Relaxed point defects in CuHg2AlTe4 (Pmn21)

Each is one defect in a periodic cell, named by the atoms that it adds and removes. Nearby atoms may have rearranged, and its site needn't be the most stable one. Unless it was free, the lattice is the bulk crystal's, which may come from another functional.

Al in place of one Cu atom (Al7Cu5Hg12Te24, charge +2), loosely relaxed in r2SCAN:
48
Lattice="0 7.7187 -7.3278 8.8168 0 -7.3278 -8.8168 -7.7187 -7.3278" pbc="T T T"
Al -0.026 -1.244 -18.317
Hg 2.216 2.58 -18.224
Te -2.278 -2.419 -17.595
Te 0.031 1.12 -17.215
Hg -2.179 -2.436 -14.801
Hg 2.212 -2.422 -14.754
Hg 6.437 5.091 -14.799
Al 0.019 -6.542 -14.663
Al -4.379 1.221 -14.675
Al 4.424 1.265 -14.654
Cu 0.008 1.195 -14.62
Te -2.167 2.432 -13.885
Te 2.169 2.445 -13.901
Te -2.158 -5.229 -13.847
Te -4.403 -1.16 -13.575
Te -0.009 -1.146 -13.61
Hg -6.479 -5.087 -11.078
Hg -2.137 2.525 -11.054
Hg 2.176 2.517 -11.089
Hg 6.531 2.582 -11.075
Al -0.03 -1.275 -10.968
Cu -4.431 -1.187 -10.977
Cu 4.377 -1.2 -11.009
Cu 4.381 6.526 -11.002
Hg -2.115 -5.132 -10.9
Te 2.242 5.26 -10.271
Te -6.596 -2.404 -10.237
Te -2.291 -2.422 -10.218
Te 2.232 -2.417 -10.217
Te -4.381 -6.571 -9.982
Te 4.403 1.145 -9.98
Te -4.371 1.161 -9.973
Te 0.023 1.127 -9.903
Hg 2.35 5.11 -7.487
Hg -2.216 -2.58 -7.383
Hg 2.195 -2.561 -7.383
Al 4.417 1.234 -7.358
Cu 0.03 1.181 -7.32
Te -2.122 2.434 -6.554
Te 2.184 2.44 -6.557
Te -6.626 -5.231 -6.52
Te -0.017 -1.159 -6.29
Te -4.391 -1.139 -6.264
Te 4.398 -1.133 -6.257
Te -0.009 6.47 -6.349
Al -0.031 -1.34 -3.66
Te -2.298 -2.457 -2.937
Te 0.024 1.148 -2.656

Al in place of one Hg atom (Al7Cu6Hg11Te24, charge +1), relaxed in r2SCAN:
48
Lattice="0 7.7187 -7.3278 8.8168 0 -7.3278 -8.8168 -7.7187 -7.3278" pbc="T T T"
Al 0.02 -1.279 -18.341
Al 2.198 2.532 -18.342
Te -2.253 -2.409 -17.572
Te 0.106 1.23 -17.348
Hg -2.245 -2.591 -14.742
Hg 2.206 -2.527 -14.7
Cu 0.058 1.196 -14.72
Al 4.389 1.289 -14.658
Hg 6.578 5.131 -14.711
Cu 0.041 -6.525 -14.607
Al -4.371 1.254 -14.603
Te -2.144 -5.286 -13.891
Te -2.105 2.429 -13.922
Te 2.157 2.44 -13.856
Te -0.036 -1.154 -13.674
Te -4.408 -1.151 -13.582
Hg -6.61 -5.206 -11.086
Hg -2.234 -5.092 -11.069
Hg -2.087 2.562 -11.093
Al -0.037 -1.312 -11.04
Cu 4.373 -1.275 -11.005
Cu -4.488 -1.143 -10.989
Hg 6.662 2.539 -11.035
Hg 2.216 2.552 -11.003
Cu 4.395 6.548 -10.981
Te 2.206 -2.613 -10.253
Te -6.58 -2.467 -10.202
Te -2.312 -2.373 -10.227
Te 2.245 5.29 -10.229
Te 4.421 1.102 -9.985
Te -4.496 1.28 -10.037
Te -4.38 -6.537 -9.923
Te 0.022 1.079 -9.926
Hg -2.219 -2.57 -7.394
Hg 2.216 5.162 -7.401
Hg 2.237 -2.574 -7.322
Cu 0.012 1.178 -7.331
Al 4.415 1.266 -7.346
Te -2.156 2.423 -6.568
Te 2.164 2.446 -6.575
Te -6.625 -5.27 -6.372
Te -0.01 -1.172 -6.314
Te -4.405 -1.127 -6.284
Te 4.418 -1.123 -6.258
Te -0.011 6.539 -6.316
Al -0.013 -1.27 -3.661
Te -2.262 -2.455 -2.9
Te 0.038 1.135 -2.557

One Cu vacancy (Al12Cu11Hg24Te48, charge -1), relaxed in r2SCAN:
95
Lattice="8.8168 7.7187 -7.3278 -8.8168 7.7187 -7.3278 0 15.4374 7.3278" pbc="T T T"
Te -0.015 14.456 -13.609
Al -0.015 14.137 -11.014
Al -0.01 21.864 -11.013
Te -2.267 12.984 -10.222
Te 2.239 12.984 -10.225
Te 0.004 16.548 -9.929
Te 0.003 24.262 -9.917
Hg -6.572 12.803 -7.366
Hg 6.548 12.805 -7.37
Hg -2.249 12.892 -7.387
Hg 2.224 12.894 -7.395
Cu 0.008 16.639 -7.354
Hg -2.238 20.61 -7.395
Hg 2.218 20.614 -7.4
Cu -0.003 8.888 -7.337
Al -4.379 9.019 -7.313
Al 4.372 9.016 -7.313
Al -4.41 16.715 -7.334
Al 4.415 16.713 -7.332
Cu 0 24.363 -7.331
Te -6.657 10.101 -6.61
Te 6.649 10.103 -6.61
Te -2.125 10.17 -6.551
Te 2.117 10.171 -6.556
Te -2.158 17.885 -6.563
Te 2.165 17.887 -6.564
Te -2.158 25.628 -6.563
Te 2.154 25.633 -6.566
Te -4.426 6.601 -6.259
Te 4.401 6.598 -6.254
Te -0.01 14.296 -6.308
Te 4.406 14.317 -6.25
Te -0.008 22.011 -6.298
Te -4.428 14.321 -6.247
Hg -6.623 10.233 -3.812
Hg 6.643 10.239 -3.806
Al -0.013 6.41 -3.652
Cu -4.415 6.501 -3.68
Cu 4.377 6.503 -3.672
Hg -2.182 10.241 -3.712
Hg 2.191 10.237 -3.719
Al -0.012 14.149 -3.675
Cu -4.431 14.232 -3.658
Cu 4.403 14.231 -3.663
Hg -6.634 18.014 -3.702
Hg -2.182 17.981 -3.721
Hg 2.196 17.98 -3.724
Hg 6.649 18.013 -3.702
Al -0.01 21.868 -3.663
Hg -2.2 25.7 -3.724
Hg 2.205 25.697 -3.729
Cu -4.422 21.959 -3.637
Cu 4.407 21.962 -3.639
Te -2.262 5.241 -2.897
Te 2.233 5.239 -2.892
Te -6.583 12.961 -2.907
Te -2.262 12.98 -2.895
Te 2.24 12.979 -2.899
Te 6.563 12.965 -2.904
Te -6.586 20.722 -2.867
Te -2.256 20.701 -2.88
Te 2.242 20.704 -2.885
Te 6.572 20.721 -2.868
Te -4.415 8.847 -2.632
Te 0.001 8.814 -2.576
Te 4.421 8.852 -2.635
Te 0.004 16.548 -2.592
Te -4.414 16.583 -2.626
Te 4.421 16.582 -2.627
Te -4.409 24.313 -2.623
Te 0 24.268 -2.595
Te 4.41 24.315 -2.624
Hg -2.249 12.881 -0.052
Hg 2.229 12.886 -0.058
Cu 0.009 8.879 0.009
Cu -0.001 16.634 -0.006
Al -4.414 16.729 0.008
Al 4.408 16.727 0.008
Hg -2.263 20.601 -0.033
Hg 2.231 20.603 -0.04
Hg -6.711 20.673 -0.01
Hg 6.682 20.664 -0.005
Te -2.151 10.157 0.779
Te 2.158 10.161 0.78
Te -2.16 17.881 0.786
Te 2.154 17.879 0.787
Te -0.012 6.519 1.011
Te -0.009 14.284 1.014
Te -0.013 21.985 1.04
Te -4.423 14.326 1.092
Te 4.406 14.325 1.094
Al -0.008 14.187 3.648
Hg -2.09 17.929 3.638
Hg 2.095 17.921 3.641
Te -0.002 16.5 4.859

Cu in place of one Hg atom (Al12Cu13Hg23Te48, charge -1), relaxed in r2SCAN:
96
Lattice="8.8168 7.7187 -7.3278 -8.8168 7.7187 -7.3278 0 15.4374 7.3278" pbc="T T T"
Al -0.004 14.226 -10.983
Al 0.034 21.809 -10.995
Te -2.248 13.019 -10.221
Te 2.231 13.003 -10.226
Te 0.189 16.646 -9.996
Te 0.015 24.232 -9.924
Hg 2.214 20.609 -7.533
Hg -2.247 12.875 -7.381
Hg 2.216 12.892 -7.392
Hg 6.584 12.881 -7.384
Cu 0.027 16.639 -7.414
Al 4.394 16.721 -7.404
Hg -2.233 20.592 -7.41
Cu 0.003 8.902 -7.332
Al -4.453 9.037 -7.289
Al 4.422 8.997 -7.333
Hg -6.611 12.75 -7.343
Al -4.404 16.694 -7.34
Cu 0.006 24.335 -7.338
Te -2.155 10.157 -6.551
Te 2.166 10.16 -6.565
Te 6.668 10.161 -6.556
Te -2.146 17.866 -6.584
Te 2.164 17.895 -6.571
Te -2.153 25.596 -6.553
Te 2.164 25.596 -6.57
Te -6.64 10.138 -6.311
Te -4.439 14.302 -6.253
Te -0.014 14.305 -6.323
Te 4.4 14.331 -6.279
Te 0.002 21.985 -6.31
Te -0.009 29.733 -6.301
Te -4.418 6.607 -6.247
Te 4.403 6.594 -6.249
Hg 2.194 17.974 -3.756
Al -0.015 6.434 -3.654
Cu 4.384 6.518 -3.653
Cu -6.625 10.242 -3.698
Hg -2.274 10.214 -3.695
Hg 6.74 10.231 -3.687
Hg 2.188 10.252 -3.722
Cu -4.485 14.159 -3.654
Al -0.021 14.158 -3.689
Cu 4.394 14.24 -3.683
Hg -6.625 17.969 -3.725
Hg -2.192 17.957 -3.742
Hg 6.665 17.96 -3.742
Al -0.016 21.867 -3.682
Cu 4.392 21.947 -3.676
Hg -2.18 25.725 -3.706
Hg 2.19 25.717 -3.73
Cu -4.448 6.589 -3.646
Cu -4.421 21.969 -3.65
Te -6.6 12.767 -2.995
Te -2.288 5.299 -2.898
Te 2.23 5.267 -2.868
Te -2.258 12.982 -2.913
Te 2.234 12.99 -2.912
Te 6.551 12.983 -2.917
Te -6.58 20.703 -2.896
Te -2.263 20.693 -2.904
Te 2.233 20.701 -2.898
Te 6.558 20.694 -2.905
Te -4.59 8.97 -2.697
Te -0.012 8.84 -2.595
Te 4.429 8.873 -2.644
Te -4.415 16.535 -2.645
Te 0.004 16.553 -2.59
Te 4.417 16.584 -2.634
Te -4.41 24.317 -2.607
Te 0.002 24.266 -2.593
Te 4.414 24.3 -2.642
Hg -2.243 12.873 -0.075
Hg 2.218 12.888 -0.071
Hg -6.596 20.614 -0.055
Hg -2.249 20.603 -0.059
Hg 2.218 20.607 -0.065
Hg 6.595 20.6 -0.059
Cu 0.068 1.228 0.043
Cu 0.011 8.897 -0.007
Cu 0.004 16.626 -0.005
Al -4.404 16.699 -0.013
Al 4.413 16.711 -0.004
Te -2.161 10.15 0.745
Te 2.167 10.162 0.761
Te -2.157 17.878 0.773
Te 2.164 17.88 0.767
Te 0.007 6.556 1.026
Te -0.014 14.283 1.033
Te -0.009 21.996 1.037
Te -4.439 14.298 1.059
Te 4.405 14.314 1.08
Hg -2.158 18.005 3.626
Hg 2.196 17.99 3.608
Al -0.012 14.165 3.667
Te 0.015 16.559 4.769
